Relaxed structures: LaInO3/PbSnO3 on PbSnO3(001)

Each layer is strained to the substrate's lattice, and an alloy is one ordered cell. In a superlattice, the layers' middles were held while the interfaces relaxed.

Bulk LaInO3, strained in its (001) plane, started from a⁻a⁻c⁻ tilts (LaInO3), relaxed in r2SCAN:
{"group": "C2/c", "cell": {"a": 10.222, "b": 5.759, "c": 5.759, "beta": 124.28}, "sites": [["In", "4d", 0.25, 0.25, 0.5], ["La", "4e", 0, 0.2292, 0.75], ["O", "4e", 0, 0.3669, 0.25], ["O", "8f", 0.1798, 0.0001, 0.1797]]}
